Relaxed surfaces of Co2FeGe (Fm-3m)

Miller indices refer to the conventional cell with roughly a = 5.7 Å. A slab's termination, or an adsorbate's site, needn't be the most stable one. Unless it was free, the lattice is the bulk crystal's, which may come from another functional.

A (110) slab (12 Co, 6 Fe and 6 Ge atoms, net moment 35.2 μB), relaxed in r2SCAN:
24
Lattice="4.0327 0 0 0 5.7032 0 0 0 24.2219" pbc="T T F"
Ge 0 2.852 6.954
Fe 0 0 7.115
Co 2.016 1.449 7.157
Co 2.016 4.254 7.157
Ge 2.016 0 9.082
Co 0 1.43 9.096
Fe 2.016 2.852 9.096
Co 0 4.273 9.096
Fe 0 0 11.096
Co 2.016 1.419 11.119
Ge 0 2.852 11.1
Co 2.016 4.284 11.119
Ge 2.016 0 13.122
Co 0 1.433 13.103
Fe 2.016 2.852 13.126
Co 0 4.271 13.103
Fe 0 0 15.126
Co 2.016 1.422 15.126
Ge 0 2.852 15.14
Co 2.016 4.282 15.126
Co 0 1.403 17.065
Fe 2.016 2.852 17.107
Co 0 4.3 17.065
Ge 2.016 0 17.268

A (331) slab (32 Co, 16 Fe and 16 Ge atoms, net moment 94.4 μB), relaxed in r2SCAN:
64
Lattice="8.0655 0 0 2.0164 8.7892 0 0 0 24.6072" pbc="T T F"
Fe 2.021 8.685 7.275
Ge 2.02 5.873 7.623
Co 3.999 7.235 7.579
Co 8.101 7.249 7.567
Ge 6.049 5.919 7.676
Co 4.035 4.652 8.162
Co 8.064 4.663 8.154
Fe 1.994 3.242 8.423
Fe 6.072 3.252 8.409
Co 8.071 1.834 8.748
Ge 2.074 0.53 8.849
Ge 5.998 0.542 8.845
Co 4.035 1.933 8.808
Co 6.055 7.872 9.302
Co 2.014 7.842 9.4
Fe 4.039 6.486 9.762
Fe 8.06 6.481 9.758
Co 6.051 5.086 10.05
Co 2.017 5.095 10.051
Ge 8.07 3.705 10.341
Ge 4.03 3.728 10.362
Co 2.017 2.308 10.679
Co 6.049 2.313 10.662
Fe 4.031 0.904 10.972
Fe 8.068 0.91 10.993
Co 4.028 8.361 11.305
Co 8.071 8.353 11.298
Ge 6.048 6.968 11.618
Ge 2.018 6.94 11.679
Co 8.059 5.547 12.009
Co 4.039 5.558 12.014
Fe 2.015 4.165 12.302
Fe 6.05 4.162 12.305
Co 4.026 2.769 12.593
Co 8.071 2.78 12.598
Ge 6.048 1.387 12.928
Ge 2.018 1.358 12.989
Co 2.011 8.763 13.309
Co 6.054 8.755 13.302
Fe 4.034 7.423 13.635
Fe 8.063 7.417 13.614
Co 2.016 6.013 13.945
Co 6.049 6.019 13.929
Ge 4.035 4.598 14.245
Ge 8.061 4.622 14.266
Co 2.014 3.24 14.558
Co 6.048 3.232 14.556
Fe 4.026 1.841 14.845
Fe 8.071 1.846 14.85
Co 6.052 0.485 15.207
Co 2.01 0.454 15.306
Co 4.03 6.394 15.799
Ge 2.067 7.785 15.763
Ge 5.991 7.797 15.758
Co 8.06 6.492 15.859
Fe 1.994 5.075 16.198
Fe 6.071 5.085 16.184
Co 4.03 3.675 16.445
Co 8.067 3.664 16.453
Ge 2.017 2.407 16.931
Co 4.066 1.091 17.028
Co 8.03 1.077 17.041
Ge 6.046 2.453 16.984
Fe 8.061 8.43 17.333

A (211) slab (18 Co, 9 Fe and 9 Ge atoms, net moment 54.4 μB), relaxed in r2SCAN:
36
Lattice="4.0327 0 0 0 9.8782 0 0 0 23.4532" pbc="T T F"
Ge 0 5.026 7.078
Fe 0 0.043 7.189
Co 0 2.62 7.234
Co 0 7.43 7.194
Ge 2.016 1.595 8.039
Co 2.016 4.062 8.239
Fe 2.016 6.541 8.189
Co 2.016 9.013 8.2
Co 0 0.827 9.392
Fe 0 3.308 9.444
Co 0 5.755 9.443
Ge 0 8.209 9.422
Fe 2.016 0.004 10.545
Ge 2.016 4.918 10.547
Co 2.016 2.445 10.554
Co 2.016 7.395 10.568
Ge 0 1.646 11.727
Co 0 4.119 11.75
Fe 0 6.585 11.727
Co 0 9.052 11.703
Co 2.016 0.848 12.899
Fe 2.016 3.288 12.908
Co 2.016 5.776 12.885
Ge 2.016 8.252 12.906
Ge 0 4.962 14.032
Co 0 7.416 14.01
Fe 0 9.863 14.009
Co 0 2.466 14.061
Co 2.016 9.109 15.215
Co 2.016 4.158 15.253
Fe 2.016 6.63 15.264
Ge 2.016 1.697 15.414
Co 0 0.672 16.219
Fe 0 3.25 16.265
Co 0 5.741 16.259
Ge 0 8.145 16.375

A (210) slab (36 Co, 18 Fe and 18 Ge atoms, net moment 106.9 μB), relaxed in r2SCAN:
72
Lattice="5.7032 0 0 0 12.7527 0 0 0 25.6174" pbc="T T F"
Ge 2.852 12.664 7.125
Fe 0 12.689 7.205
Co 1.421 10.839 7.831
Co 4.282 10.839 7.831
Co 1.368 4.471 7.856
Co 4.335 4.471 7.856
Ge 2.852 8.856 8.243
Ge 0 2.538 8.254
Fe 2.852 2.585 8.338
Fe 0 8.934 8.411
Co 1.418 0.637 9
Co 4.285 0.637 9
Co 1.403 6.995 9.015
Co 4.3 6.995 9.015
Fe 0 5.124 9.624
Ge 2.852 5.117 9.607
Ge 0 11.469 9.683
Fe 2.852 11.468 9.656
Co 1.429 3.153 10.261
Co 4.274 3.153 10.261
Co 1.432 9.547 10.279
Co 4.271 9.547 10.279
Fe 0 1.282 10.894
Ge 2.852 1.26 10.909
Ge 0 7.624 10.891
Fe 2.852 7.641 10.862
Co 1.437 5.737 11.561
Co 4.266 5.737 11.561
Co 1.424 12.12 11.568
Co 4.279 12.12 11.568
Ge 0 3.825 12.149
Fe 2.852 3.822 12.144
Fe 0 10.193 12.178
Ge 2.852 10.193 12.174
Co 1.423 1.913 12.809
Co 4.28 1.913 12.809
Co 1.42 8.289 12.809
Co 4.283 8.289 12.809
Fe 0 6.386 13.439
Ge 2.852 6.386 13.443
Ge 0 0.001 13.468
Fe 2.852 0.004 13.474
Co 1.424 4.459 14.049
Co 4.279 4.459 14.049
Co 1.437 10.841 14.056
Co 4.266 10.841 14.056
Fe 0 2.544 14.723
Ge 2.852 2.565 14.708
Ge 0 8.955 14.726
Fe 2.852 8.937 14.755
Co 1.432 7.031 15.338
Co 4.271 7.031 15.338
Co 1.429 0.673 15.356
Co 4.274 0.673 15.356
Ge 0 5.109 15.935
Fe 2.852 5.111 15.961
Fe 0 11.455 15.994
Ge 2.852 11.461 16.011
Co 1.418 3.189 16.617
Co 4.285 3.189 16.617
Co 1.403 9.584 16.603
Co 4.3 9.584 16.603
Fe 0 7.644 17.207
Fe 2.852 1.241 17.279
Ge 0 1.288 17.363
Ge 2.852 7.722 17.374
Co 1.421 5.739 17.786
Co 4.282 5.739 17.786
Co 1.368 12.108 17.761
Co 4.335 12.108 17.761
Fe 0 3.889 18.413
Ge 2.852 3.915 18.492

A (111) slab (16 Co, 8 Fe and 8 Ge atoms, net moment 47.8 μB), relaxed in r2SCAN:
32
Lattice="4.0327 0 0 0 6.9849 0 0 0 27.3109" pbc="T T F"
Ge 0 2.281 7.206
Co 2.016 1.166 7.972
Co 0 4.624 7.974
Fe 0 0.01 8.715
Fe 2.016 3.476 8.692
Co 2.016 5.807 9.453
Co 0 2.332 9.646
Ge 2.016 1.149 10.358
Ge 0 4.666 10.364
Co 2.016 3.491 11.194
Co 0 6.982 11.188
Fe 0 2.331 12.041
Fe 2.016 5.816 11.98
Co 2.016 1.159 12.822
Co 0 4.662 12.836
Ge 2.016 3.495 13.657
Ge 0 6.982 13.654
Co 0 2.333 14.489
Co 2.016 5.816 14.475
Fe 2.016 1.162 15.27
Fe 0 4.662 15.33
Co 0 0.001 16.117
Co 2.016 3.496 16.123
Ge 2.016 5.811 16.947
Ge 0 2.344 16.953
Co 2.016 1.16 17.665
Co 0 4.671 17.858
Fe 0 0.016 18.618
Fe 2.016 3.482 18.596
Co 0 2.327 19.339
Co 2.016 5.853 19.337
Ge 2.016 1.211 20.105
